Relaxed structures from a DFT study of these cases:
- the reaction Zr(OiPr)* + F* + iPrOH(g) → Zr(OiPr)2* + HF(g) at a top Zr atom (originally bonded to 6 F) on β-ZrF4(100)
- the reaction Zr(OiPr)2* + 2 F* → Zr vacancy + ZrF2(OiPr)2(g) at a top Zr atom (originally bonded to 6 F) on β-ZrF4(100)
- the reaction Zr* + 4 F* → Zr vacancy + ZrF4(g) at a top Zr atom (originally bonded to 6 F) on β-ZrF4(100)
- the reaction Zr* + 4 F* + 2 iPrOH(g) → Zr vacancy + ZrF2(OiPr)2(g) + 2 HF(g) at a top Zr atom (originally bonded to 6 F) on β-ZrF4(100)
- the etch reaction ZrF4(s) + 2 iPrOH(g) → ZrF2(OiPr)2(g) + 2 HF(g) of bulk ZrF4 (C2/c)
- a top Zr atom (originally bonded to 6 F) carrying 1 OiPr (the surface has 1 F fewer) on β-ZrF4(100)
- a top Zr atom (originally bonded to 6 F) carrying 2 OiPr (the surface has 2 F fewer) on β-ZrF4(100)

They can include metastable forms and reference structures, such as a clean host or a free molecule. Learned potentials proposed many of the starting structures, and made any amorphous part.

A slab (C3F127H7OZr32), relaxed in r2SCAN+rVV10 with the first 54 atoms held:
170
Lattice="12.5928 0 0 3.1541 12.1914 0 0 0 32.5" pbc="T T F"
F 8.293 0.229 6.013
F 3.203 1.425 6
F 3.574 6.325 6.014
F 11.076 7.521 6
F 10.513 4.226 6.604
F 6.764 6.041 6.618
F 5.794 10.322 6.604
F 14.638 12.137 6.618
F 1.495 4.386 6.896
F 9.369 10.482 6.896
F 5.878 0.895 7.079
F 13.751 6.991 7.079
F 4.005 3.724 7.285
F 11.879 9.819 7.285
Zr 4.113 1.719 7.613
Zr 2.83 5.574 7.57
Zr 11.987 7.815 7.613
Zr 10.704 11.67 7.57
F 10.845 2.102 8.087
F 6.126 8.197 8.088
F 8.74 5.354 8.188
F 4.021 11.45 8.188
F 11.486 5.972 8.32
F 6.767 12.068 8.32
F 4.787 5.819 8.4
F 12.66 11.915 8.4
Zr 11.532 0.152 8.48
Zr 10.416 4.125 8.471
Zr 6.812 6.248 8.48
Zr 5.697 10.221 8.471
F 7.436 0.999 9.049
F 2.662 2.151 9
F 2.717 7.094 9.049
F 10.536 8.247 9.001
F 0.376 1.393 9.327
F 5.309 2.244 9.284
F 8.855 3.015 9.265
F 12.305 3.808 9.312
F 6.688 4.335 9.289
F 8.249 7.488 9.327
F 13.182 8.34 9.285
F 4.135 9.111 9.265
F 7.586 9.904 9.312
F 14.561 10.431 9.289
F 2.225 4.56 9.396
F 10.1 10.656 9.396
F 10.72 0.757 10.428
Zr 7.088 2.545 10.386
Zr 1.327 2.974 10.4
F 10.132 5.055 10.414
F 6.001 6.853 10.428
Zr 2.369 8.641 10.386
Zr 9.201 9.069 10.4
F 5.413 11.15 10.414
F 6.199 0.952 11.433
F 1.832 1.192 11.447
F 14.087 7.05 11.445
F 9.707 7.289 11.447
F 8.637 1.644 11.492
F 3.093 3.338 11.496
F 8.028 4.057 11.461
F 13.39 4.642 11.543
F 3.923 7.742 11.49
F 10.962 9.438 11.5
F 13.494 9.577 11.548
F 3.31 10.15 11.461
F 8.673 10.739 11.538
F 12.281 2.46 11.562
F 5.623 3.47 11.56
F 7.563 8.555 11.565
Zr 9.383 5.394 12.342
Zr 4.663 11.485 12.345
F 12.213 0.097 12.365
Zr 10.609 1.466 12.367
F 10.289 3.489 12.383
F 7.494 6.195 12.368
Zr 5.888 7.56 12.369
F 5.574 9.583 12.389
F 5.088 5.686 12.745
F 11.386 5.683 12.773
F 6.672 11.779 12.776
F 12.963 11.785 12.751
F 2.689 5.176 13.124
F 12.482 7.882 13.146
F 10.563 11.27 13.139
F 4.603 1.789 13.171
Zr 4.296 3.817 13.176
Zr 13.399 5.984 13.162
Zr 12.18 9.911 13.17
Zr 8.686 12.086 13.152
F 6.916 1.284 13.928
F 1.51 0.657 13.963
F 9.309 1.802 13.984
F 8.623 4.347 14.022
F 9.384 6.763 13.965
F 2.184 7.341 13.982
F 4.579 7.881 13.981
F 8.367 10.128 14.022
F 3.904 10.428 14.021
F 11.81 1.863 14.077
F 2.661 2.848 14.058
F 6.221 3.674 14.067
F 13.085 4.051 14.05
F 7.085 7.955 14.088
F 10.556 8.935 14.067
F 14.1 9.738 14.059
F 4.904 0.166 15.1
Zr 0.971 2.299 15.149
Zr 7.815 2.735 15.107
F 4.159 4.626 15.111
F 12.712 6.286 15.098
Zr 8.851 8.415 15.136
Zr 3.102 8.818 15.125
F 12.05 10.717 15.098
F 9.566 3.202 16.138
F 4.875 9.272 16.126
F 0.245 0.678 16.243
F 8.198 0.963 16.178
F 2.635 1.469 16.218
F 6.039 2.208 16.174
F 8.108 6.763 16.234
F 3.501 7.045 16.219
F 13.915 8.294 16.197
F 9.761 10.02 16.243
F 1.873 3.884 16.278
F 10.474 7.581 16.259
F 12.143 3.047 16.472
F 7.343 4.228 16.512
F 7.453 9.141 16.481
F 15.245 10.31 16.495
Zr 4.506 1.117 17.044
Zr 12.364 7.218 17.045
Zr 11.239 11.253 17.028
Zr 3.336 5.132 17.052
F 6.744 11.457 17.134
F 13.27 11.865 17.095
F 11.45 5.368 17.181
F 5.386 5.711 17.212
F 11.985 9.319 17.346
F 4.114 3.21 17.354
F 14.076 6.055 17.421
F 9.385 12.169 17.448
Zr 7.303 5.737 17.902
Zr 5.992 9.628 17.949
Zr 15.155 11.802 17.934
Zr 10.708 3.5 17.962
F 9.205 5.111 18.235
F 4.512 11.205 18.239
F 6.958 7.651 18.439
F 11.658 1.559 18.468
F 9.213 2.512 18.632
F 4.524 8.607 18.636
F 4.299 1.127 18.911
F 3.444 5.225 18.925
F 12.236 7.273 18.925
F 11.397 11.348 18.904
O 14.504 10.887 19.412
F 11.57 4.058 19.545
F 6.792 4.954 19.532
F 6.903 10.138 19.52
H 12.972 9.732 20.064
H 2.482 8.409 20.167
C 13.874 10.176 20.494
C 14.81 9.09 20.975
H 12.85 11.954 21.148
H 3.135 9.523 21.378
C 13.496 11.18 21.561
H 14.323 8.514 21.763
H 14.391 11.643 21.982
H 12.96 10.675 22.365

A slab (C3F127H7OZr32), relaxed in r2SCAN+rVV10 with the first 54 atoms held:
170
Lattice="12.5928 0 0 3.1541 12.1914 0 0 0 32.5" pbc="T T F"
F 8.293 0.229 6.013
F 3.203 1.425 6
F 3.574 6.325 6.014
F 11.076 7.521 6
F 10.513 4.226 6.604
F 6.764 6.041 6.618
F 5.794 10.322 6.604
F 14.638 12.137 6.618
F 1.495 4.386 6.896
F 9.369 10.482 6.896
F 5.878 0.895 7.079
F 13.751 6.991 7.079
F 4.005 3.724 7.285
F 11.879 9.819 7.285
Zr 4.113 1.719 7.613
Zr 2.83 5.574 7.57
Zr 11.987 7.815 7.613
Zr 10.704 11.67 7.57
F 10.845 2.102 8.087
F 6.126 8.197 8.088
F 8.74 5.354 8.188
F 4.021 11.45 8.188
F 11.486 5.972 8.32
F 6.767 12.068 8.32
F 4.787 5.819 8.4
F 12.66 11.915 8.4
Zr 11.532 0.152 8.48
Zr 10.416 4.125 8.471
Zr 6.812 6.248 8.48
Zr 5.697 10.221 8.471
F 7.436 0.999 9.049
F 2.662 2.151 9
F 2.717 7.094 9.049
F 10.536 8.247 9.001
F 0.376 1.393 9.327
F 5.309 2.244 9.284
F 8.855 3.015 9.265
F 12.305 3.808 9.312
F 6.688 4.335 9.289
F 8.249 7.488 9.327
F 13.182 8.34 9.285
F 4.135 9.111 9.265
F 7.586 9.904 9.312
F 14.561 10.431 9.289
F 2.225 4.56 9.396
F 10.1 10.656 9.396
F 10.72 0.757 10.428
Zr 7.088 2.545 10.386
Zr 1.327 2.974 10.4
F 10.132 5.055 10.414
F 6.001 6.853 10.428
Zr 2.369 8.641 10.386
Zr 9.201 9.069 10.4
F 5.413 11.15 10.414
F 6.201 0.952 11.433
F 1.83 1.191 11.447
F 14.085 7.051 11.444
F 9.706 7.289 11.447
F 8.638 1.644 11.492
F 3.091 3.336 11.497
F 8.028 4.057 11.461
F 13.39 4.643 11.54
F 3.923 7.741 11.491
F 10.963 9.437 11.5
F 3.31 10.15 11.462
F 8.673 10.739 11.538
F 12.28 2.461 11.562
F 5.623 3.472 11.56
F 7.563 8.556 11.565
F 13.495 9.576 11.55
Zr 9.382 5.394 12.342
Zr 4.663 11.485 12.345
F 12.212 0.096 12.366
Zr 10.609 1.466 12.367
F 10.29 3.489 12.386
F 7.494 6.196 12.367
Zr 5.888 7.56 12.368
F 5.573 9.583 12.39
F 5.089 5.686 12.746
F 11.387 5.684 12.772
F 6.671 11.779 12.776
F 12.962 11.784 12.75
F 2.69 5.175 13.121
F 10.562 11.27 13.138
F 4.604 1.788 13.167
Zr 4.298 3.818 13.176
Zr 13.4 5.984 13.16
F 12.483 7.883 13.151
Zr 12.179 9.911 13.172
Zr 8.686 12.086 13.152
F 6.916 1.281 13.931
F 1.511 0.659 13.961
F 9.31 1.8 13.984
F 13.089 4.048 14.042
F 8.619 4.345 14.022
F 9.383 6.761 13.966
F 2.187 7.341 13.98
F 4.58 7.882 13.982
F 8.366 10.13 14.024
F 3.904 10.43 14.025
F 11.81 1.863 14.076
F 2.667 2.848 14.063
F 6.217 3.67 14.071
F 7.085 7.955 14.087
F 10.552 8.935 14.065
F 14.101 9.742 14.061
F 4.902 0.168 15.1
Zr 0.972 2.301 15.145
Zr 7.816 2.732 15.11
F 4.158 4.633 15.109
F 12.715 6.279 15.096
Zr 8.85 8.415 15.136
Zr 3.101 8.818 15.126
F 12.048 10.717 15.099
F 9.566 3.203 16.137
F 4.876 9.272 16.127
F 0.243 0.679 16.237
F 8.204 0.959 16.181
F 2.632 1.466 16.222
F 6.045 2.203 16.178
F 8.107 6.763 16.235
F 3.501 7.048 16.224
F 13.912 8.29 16.19
F 9.759 10.019 16.244
F 1.872 3.884 16.275
F 10.473 7.578 16.255
F 12.143 3.052 16.461
F 7.342 4.227 16.512
F 7.452 9.139 16.483
F 15.243 10.298 16.515
Zr 4.506 1.117 17.044
Zr 3.334 5.132 17.049
Zr 12.363 7.216 17.042
Zr 11.238 11.247 17.032
F 6.752 11.454 17.138
F 13.27 11.852 17.11
F 11.447 5.367 17.174
F 5.383 5.709 17.214
F 4.115 3.208 17.341
F 11.985 9.313 17.339
F 14.076 6.054 17.422
F 9.388 12.167 17.451
Zr 7.301 5.736 17.901
Zr 15.16 11.815 17.93
Zr 10.71 3.504 17.959
Zr 5.988 9.629 17.95
F 9.204 5.114 18.234
F 4.517 11.213 18.228
F 6.945 7.65 18.439
F 11.667 1.576 18.453
F 9.216 2.514 18.631
F 4.512 8.621 18.644
F 4.304 1.132 18.911
F 3.441 5.198 18.922
F 12.227 7.265 18.92
F 11.395 11.321 18.909
F 11.568 4.062 19.544
F 6.794 4.952 19.532
F 6.892 10.139 19.526
O 14.547 10.985 19.472
H 13.199 9.759 20.355
H 2.901 8.836 20.665
C 14.017 10.412 20.677
H 12.722 12.104 21.005
C 2.517 9.599 21.341
C 13.479 11.533 21.541
H 3.341 10.249 21.643
H 11.135 0.011 21.84
H 14.713 9.11 22.231
H 13.026 11.117 22.442

A slab (C3F127H7OZr32), relaxed in r2SCAN+rVV10 with the first 54 atoms held:
170
Lattice="12.5928 0 0 3.1541 12.1914 0 0 0 32.5" pbc="T T F"
F 8.293 0.229 6.013
F 3.203 1.425 6
F 3.574 6.325 6.014
F 11.076 7.521 6
F 10.513 4.226 6.604
F 6.764 6.041 6.618
F 5.794 10.322 6.604
F 14.638 12.137 6.618
F 1.495 4.386 6.896
F 9.369 10.482 6.896
F 5.878 0.895 7.079
F 13.751 6.991 7.079
F 4.005 3.724 7.285
F 11.879 9.819 7.285
Zr 4.113 1.719 7.613
Zr 2.83 5.574 7.57
Zr 11.987 7.815 7.613
Zr 10.704 11.67 7.57
F 10.845 2.102 8.087
F 6.126 8.197 8.088
F 8.74 5.354 8.188
F 4.021 11.45 8.188
F 11.486 5.972 8.32
F 6.767 12.068 8.32
F 4.787 5.819 8.4
F 12.66 11.915 8.4
Zr 11.532 0.152 8.48
Zr 10.416 4.125 8.471
Zr 6.812 6.248 8.48
Zr 5.697 10.221 8.471
F 7.436 0.999 9.049
F 2.662 2.151 9
F 2.717 7.094 9.049
F 10.536 8.247 9.001
F 0.376 1.393 9.327
F 5.309 2.244 9.284
F 8.855 3.015 9.265
F 12.305 3.808 9.312
F 6.688 4.335 9.289
F 8.249 7.488 9.327
F 13.182 8.34 9.285
F 4.135 9.111 9.265
F 7.586 9.904 9.312
F 14.561 10.431 9.289
F 2.225 4.56 9.396
F 10.1 10.656 9.396
F 10.72 0.757 10.428
Zr 7.088 2.545 10.386
Zr 1.327 2.974 10.4
F 10.132 5.055 10.414
F 6.001 6.853 10.428
Zr 2.369 8.641 10.386
Zr 9.201 9.069 10.4
F 5.413 11.15 10.414
F 6.204 0.95 11.431
F 1.829 1.19 11.446
F 14.081 7.053 11.443
F 9.707 7.29 11.447
F 8.639 1.645 11.492
F 3.09 3.335 11.499
F 8.029 4.057 11.46
F 13.388 4.645 11.535
F 3.921 7.739 11.49
F 10.964 9.441 11.499
F 3.31 10.149 11.463
F 8.676 10.738 11.54
F 12.28 2.461 11.562
F 5.625 3.473 11.561
F 7.561 8.557 11.565
F 13.495 9.573 11.554
Zr 9.381 5.392 12.342
Zr 4.663 11.485 12.345
F 12.212 0.095 12.365
Zr 10.609 1.465 12.367
F 10.29 3.489 12.388
F 7.493 6.196 12.364
Zr 5.885 7.561 12.368
F 5.571 9.583 12.39
F 5.091 5.686 12.748
F 11.387 5.686 12.772
F 6.671 11.778 12.773
F 12.962 11.783 12.753
F 2.691 5.176 13.115
F 10.563 11.273 13.148
F 4.603 1.788 13.155
Zr 4.299 3.819 13.177
Zr 13.402 5.984 13.156
F 12.482 7.884 13.162
Zr 12.178 9.912 13.175
Zr 8.685 12.088 13.151
F 6.914 1.285 13.931
F 1.515 0.662 13.959
F 9.31 1.795 13.984
F 13.095 4.041 14.032
F 8.613 4.338 14.019
F 9.376 6.757 13.964
F 2.187 7.342 13.978
F 4.575 7.884 13.983
F 10.537 8.938 14.05
F 8.356 10.138 14.029
F 3.904 10.433 14.031
F 11.811 1.86 14.075
F 2.677 2.848 14.072
F 6.21 3.665 14.081
F 7.08 7.955 14.085
F 14.104 9.747 14.062
F 4.9 0.184 15.096
Zr 0.975 2.302 15.143
Zr 7.819 2.725 15.113
F 4.152 4.646 15.107
F 12.726 6.269 15.093
Zr 8.844 8.415 15.13
Zr 3.095 8.821 15.129
F 12.049 10.696 15.113
F 9.57 3.191 16.13
F 4.874 9.265 16.128
F 0.246 0.674 16.232
F 8.215 0.94 16.181
F 2.629 1.467 16.23
F 6.059 2.201 16.194
F 8.105 6.764 16.233
F 3.491 7.053 16.232
F 10.472 7.578 16.228
F 13.899 8.289 16.185
F 9.754 10.013 16.247
F 1.87 3.892 16.274
F 12.147 3.047 16.452
F 7.351 4.229 16.51
F 7.448 9.135 16.479
F 15.24 10.286 16.538
Zr 4.507 1.121 17.045
Zr 3.331 5.136 17.05
Zr 12.349 7.202 17.03
Zr 11.229 11.233 17.048
F 11.424 5.351 17.108
F 6.775 11.45 17.125
F 5.383 5.709 17.205
F 13.264 11.814 17.169
F 4.117 3.214 17.336
F 14.067 6.058 17.437
F 11.972 9.292 17.359
F 9.385 12.168 17.455
Zr 10.71 3.516 17.948
Zr 7.299 5.737 17.898
Zr 5.989 9.639 17.944
Zr 15.175 11.83 17.932
F 9.207 5.132 18.233
F 4.544 11.241 18.186
F 11.659 1.591 18.435
F 6.929 7.649 18.438
F 9.212 2.539 18.631
F 4.503 8.659 18.663
F 4.287 1.133 18.91
F 3.446 5.209 18.922
F 12.115 7.183 18.897
F 11.362 11.296 18.926
F 11.595 4.087 19.514
F 6.788 4.937 19.519
F 6.896 10.147 19.52
O 14.707 11.072 19.561
H 14.332 8.49 20.109
H 12.792 9.38 20.179
C 13.739 9.204 20.687
C 14.505 10.497 20.86
H 3.863 9.598 20.962
H 13.9 11.223 21.412
C 3.262 10.316 21.523
H 3.802 11.261 21.584
H 13.53 8.76 21.661
H 3.124 9.934 22.535

A slab (C3F127H7OZr32), relaxed in r2SCAN+rVV10 with the first 54 atoms held:
170
Lattice="12.5928 0 0 3.1541 12.1914 0 0 0 32.5" pbc="T T F"
F 8.293 0.229 6.013
F 3.203 1.425 6
F 3.574 6.325 6.014
F 11.076 7.521 6
F 10.513 4.226 6.604
F 6.764 6.041 6.618
F 5.794 10.322 6.604
F 14.638 12.137 6.618
F 1.495 4.386 6.896
F 9.369 10.482 6.896
F 5.878 0.895 7.079
F 13.751 6.991 7.079
F 4.005 3.724 7.285
F 11.879 9.819 7.285
Zr 4.113 1.719 7.613
Zr 2.83 5.574 7.57
Zr 11.987 7.815 7.613
Zr 10.704 11.67 7.57
F 10.845 2.102 8.087
F 6.126 8.197 8.088
F 8.74 5.354 8.188
F 4.021 11.45 8.188
F 11.486 5.972 8.32
F 6.767 12.068 8.32
F 4.787 5.819 8.4
F 12.66 11.915 8.4
Zr 11.532 0.152 8.48
Zr 10.416 4.125 8.471
Zr 6.812 6.248 8.48
Zr 5.697 10.221 8.471
F 7.436 0.999 9.049
F 2.662 2.151 9
F 2.717 7.094 9.049
F 10.536 8.247 9.001
F 0.376 1.393 9.327
F 5.309 2.244 9.284
F 8.855 3.015 9.265
F 12.305 3.808 9.312
F 6.688 4.335 9.289
F 8.249 7.488 9.327
F 13.182 8.34 9.285
F 4.135 9.111 9.265
F 7.586 9.904 9.312
F 14.561 10.431 9.289
F 2.225 4.56 9.396
F 10.1 10.656 9.396
F 10.72 0.757 10.428
Zr 7.088 2.545 10.386
Zr 1.327 2.974 10.4
F 10.132 5.055 10.414
F 6.001 6.853 10.428
Zr 2.369 8.641 10.386
Zr 9.201 9.069 10.4
F 5.413 11.15 10.414
F 6.204 0.947 11.429
F 1.828 1.193 11.434
F 8.636 1.646 11.504
F 12.273 2.461 11.542
F 3.091 3.337 11.5
F 5.62 3.476 11.547
F 8.027 4.054 11.472
F 14.081 7.058 11.457
F 9.714 7.286 11.454
F 3.923 7.739 11.481
F 10.971 9.444 11.48
F 13.495 9.578 11.549
F 3.307 10.152 11.462
F 8.673 10.731 11.541
F 13.398 4.64 11.557
F 7.571 8.548 11.578
Zr 9.387 5.394 12.347
Zr 4.662 11.484 12.337
F 12.209 0.099 12.379
Zr 10.61 1.468 12.365
F 10.286 3.491 12.376
F 7.497 6.191 12.374
Zr 5.885 7.562 12.375
F 5.579 9.583 12.377
F 5.099 5.684 12.744
F 11.392 5.68 12.795
F 6.672 11.779 12.752
F 12.953 11.793 12.766
F 4.61 1.789 13.148
F 2.705 5.192 13.121
F 10.555 11.269 13.144
Zr 8.675 12.078 13.149
Zr 4.299 3.822 13.166
Zr 13.413 5.996 13.177
F 12.475 7.886 13.172
Zr 12.176 9.908 13.166
F 1.542 0.683 13.923
F 6.921 1.275 13.916
F 9.33 1.815 14.015
F 11.825 1.935 14.03
F 6.223 3.658 14.046
F 9.371 6.735 13.983
F 2.168 7.356 14.016
F 4.562 7.894 13.962
F 10.492 8.93 13.988
F 8.332 10.138 14.046
F 3.936 10.453 14.027
F 2.692 2.853 14.074
F 13.12 4.071 14.069
F 8.648 4.318 14.053
F 7.084 7.929 14.116
F 14.116 9.76 14.05
F 4.887 0.191 15.084
Zr 0.995 2.283 15.131
Zr 7.787 2.71 15.089
F 4.175 4.642 15.104
F 12.727 6.297 15.128
Zr 8.854 8.414 15.138
F 12.024 10.62 15.103
Zr 3.112 8.868 15.159
F 12.713 0.673 16.054
F 4.931 9.208 16.101
F 8.223 0.926 16.168
F 2.602 1.433 16.23
F 6.056 2.189 16.186
F 3.467 7.048 16.218
F 10.545 7.591 16.182
F 13.911 8.363 16.234
F 9.773 9.992 16.244
F 9.457 3.144 16.299
F 1.87 3.879 16.277
F 8.225 6.73 16.316
F 7.284 4.267 16.432
F 12.156 3.064 16.474
F 7.466 9.094 16.511
F 2.748 10.331 16.528
Zr 3.322 5.134 17.036
Zr 12.389 7.265 17.041
Zr 11.263 11.23 17.05
Zr 4.494 1.099 17.055
F 11.42 5.377 17.143
F 13.283 11.646 17.093
F 5.375 5.758 17.2
F 6.781 11.442 17.15
F 4.114 3.209 17.316
F 14.059 6.055 17.43
F 9.391 12.159 17.414
F 11.944 9.285 17.455
Zr 10.779 3.58 17.874
Zr 7.26 5.712 17.885
Zr 5.971 9.602 17.961
Zr 15.214 12.006 17.963
F 10.586 1.624 18.208
F 4.524 11.068 18.182
F 9.123 4.809 18.299
F 0.476 1.371 18.549
F 7.016 7.587 18.488
F 4.577 8.471 18.633
F 4.381 1.152 18.924
F 3.453 5.215 18.905
F 12.128 7.143 18.906
F 11.371 11.416 18.925
F 6.759 4.844 19.479
F 6.939 10.073 19.514
F 11.435 3.904 19.601
O 14.685 11.23 19.574
H 14.405 8.667 20.111
H 12.803 9.436 20.196
C 13.766 9.331 20.697
C 14.419 10.686 20.866
H 12.604 11.806 21.138
H 2.801 10.575 21.355
C 13.565 11.674 21.637
H 10.911 0.449 21.706
H 13.6 8.867 21.67
H 13.387 11.304 22.647

A slab (C6F126H14O2Zr32), relaxed in r2SCAN+rVV10 with the first 54 atoms held:
180
Lattice="12.5928 0 0 3.1541 12.1914 0 0 0 32.5" pbc="T T F"
F 8.293 0.229 6.013
F 3.203 1.425 6
F 3.574 6.325 6.014
F 11.076 7.521 6
F 10.513 4.226 6.604
F 6.764 6.041 6.618
F 5.794 10.322 6.604
F 14.638 12.137 6.618
F 1.495 4.386 6.896
F 9.369 10.482 6.896
F 5.878 0.895 7.079
F 13.751 6.991 7.079
F 4.005 3.724 7.285
F 11.879 9.819 7.285
Zr 4.113 1.719 7.613
Zr 2.83 5.574 7.57
Zr 11.987 7.815 7.613
Zr 10.704 11.67 7.57
F 10.845 2.102 8.087
F 6.126 8.197 8.088
F 8.74 5.354 8.188
F 4.021 11.45 8.188
F 11.486 5.972 8.32
F 6.767 12.068 8.32
F 4.787 5.819 8.4
F 12.66 11.915 8.4
Zr 11.532 0.152 8.48
Zr 10.416 4.125 8.471
Zr 6.812 6.248 8.48
Zr 5.697 10.221 8.471
F 7.436 0.999 9.049
F 2.662 2.151 9
F 2.717 7.094 9.049
F 10.536 8.247 9.001
F 0.376 1.393 9.327
F 5.309 2.244 9.284
F 8.855 3.015 9.265
F 12.305 3.808 9.312
F 6.688 4.335 9.289
F 8.249 7.488 9.327
F 13.182 8.34 9.285
F 4.135 9.111 9.265
F 7.586 9.904 9.312
F 14.561 10.431 9.289
F 2.225 4.56 9.396
F 10.1 10.656 9.396
F 10.72 0.757 10.428
Zr 7.088 2.545 10.386
Zr 1.327 2.974 10.4
F 10.132 5.055 10.414
F 6.001 6.853 10.428
Zr 2.369 8.641 10.386
Zr 9.201 9.069 10.4
F 5.413 11.15 10.414
F 1.829 1.192 11.45
F 9.708 7.29 11.45
F 6.209 0.961 11.457
F 8.64 1.645 11.493
F 3.104 3.334 11.471
F 5.619 3.477 11.543
F 8.024 4.058 11.469
F 14.096 7.061 11.474
F 3.923 7.743 11.488
F 10.976 9.439 11.47
F 13.491 9.584 11.53
F 3.304 10.154 11.47
F 8.677 10.738 11.548
F 12.281 2.454 11.559
F 13.396 4.634 11.562
F 7.564 8.552 11.557
Zr 9.385 5.393 12.338
Zr 4.664 11.484 12.346
F 12.212 0.099 12.393
Zr 10.61 1.468 12.37
F 10.293 3.488 12.369
F 7.495 6.197 12.385
Zr 5.885 7.562 12.371
F 5.574 9.583 12.367
F 5.094 5.686 12.753
F 11.392 5.687 12.766
F 6.672 11.784 12.77
F 12.967 11.785 12.756
F 2.697 5.185 13.101
Zr 12.18 9.907 13.145
F 10.568 11.276 13.123
F 4.612 1.791 13.178
Zr 4.292 3.815 13.152
Zr 13.399 5.984 13.19
F 12.499 7.885 13.162
Zr 8.682 12.081 13.169
F 1.51 0.648 13.967
F 6.894 1.243 14.011
F 9.296 1.803 13.982
F 2.625 2.837 13.987
F 6.244 3.657 14.031
F 8.671 4.331 14.037
F 9.386 6.737 13.966
F 4.56 7.888 13.98
F 10.514 8.913 13.969
F 14.142 9.721 14.02
F 8.362 10.166 14.049
F 3.968 10.422 14.047
F 11.812 1.92 14.074
F 13.085 4.089 14.097
F 2.161 7.292 14.091
F 7.086 8.016 14.061
F 4.828 0.191 15.121
Zr 0.991 2.292 15.148
Zr 7.809 2.752 15.11
F 4.151 4.568 15.083
F 12.633 6.31 15.128
Zr 8.871 8.404 15.117
F 12.054 10.634 15.067
Zr 3.103 8.848 15.15
F 7.991 6.812 16.144
F 12.769 0.723 16.2
F 8.207 0.988 16.223
F 2.655 1.464 16.19
F 6.04 2.272 16.213
F 9.591 3.1 16.196
F 1.932 3.865 16.243
F 10.477 7.567 16.224
F 13.905 8.364 16.248
F 4.925 9.151 16.198
F 9.827 10.002 16.175
F 3.497 7.075 16.283
F 7.441 4.289 16.447
F 7.557 9.226 16.523
F 2.774 10.358 16.465
F 12.23 3.124 16.552
Zr 4.522 1.155 17.041
Zr 3.371 5.135 17.039
Zr 11.276 11.245 17.014
F 13.264 11.678 17.025
F 5.392 5.562 17.103
Zr 12.367 7.259 17.054
F 6.618 11.51 17.236
F 11.314 5.418 17.283
F 14.04 6.021 17.341
F 9.356 12.134 17.344
F 4.083 3.186 17.436
F 11.931 9.287 17.435
Zr 10.745 3.55 17.899
Zr 7.337 5.802 17.944
Zr 6.087 9.653 17.895
Zr 15.2 11.911 18.032
F 10.738 1.57 18.237
F 6.166 7.645 18.226
F 8.976 4.386 18.414
F 4.35 10.444 18.441
F 8.655 6.981 18.674
O 0.678 0.922 18.907
F 4.478 1.074 18.924
F 3.435 5.351 18.908
F 12.339 7.214 18.938
F 11.349 11.446 18.89
H 1.304 3.427 19.4
O 14.416 10.954 19.442
F 6.572 5.035 19.49
F 6.985 9.924 19.531
H 2.795 2.486 19.64
F 11.489 3.832 19.61
H 2.369 8.381 19.562
H 12.892 9.71 19.945
C 1.812 2.713 20.048
C 0.992 1.445 20.205
C 13.842 10.043 20.374
H 2.673 0.137 20.539
C 14.774 8.855 20.528
H 12.633 1.692 20.693
C 1.719 0.383 21.009
H 1.954 3.196 21.016
H 3.136 9.17 20.956
H 4.27 11.668 21.081
H 14.326 8.106 21.182
H 12.922 11.625 21.504
C 13.581 10.773 21.675
H 1.919 0.744 22.02
H 14.519 11.13 22.107
H 13.102 10.104 22.391
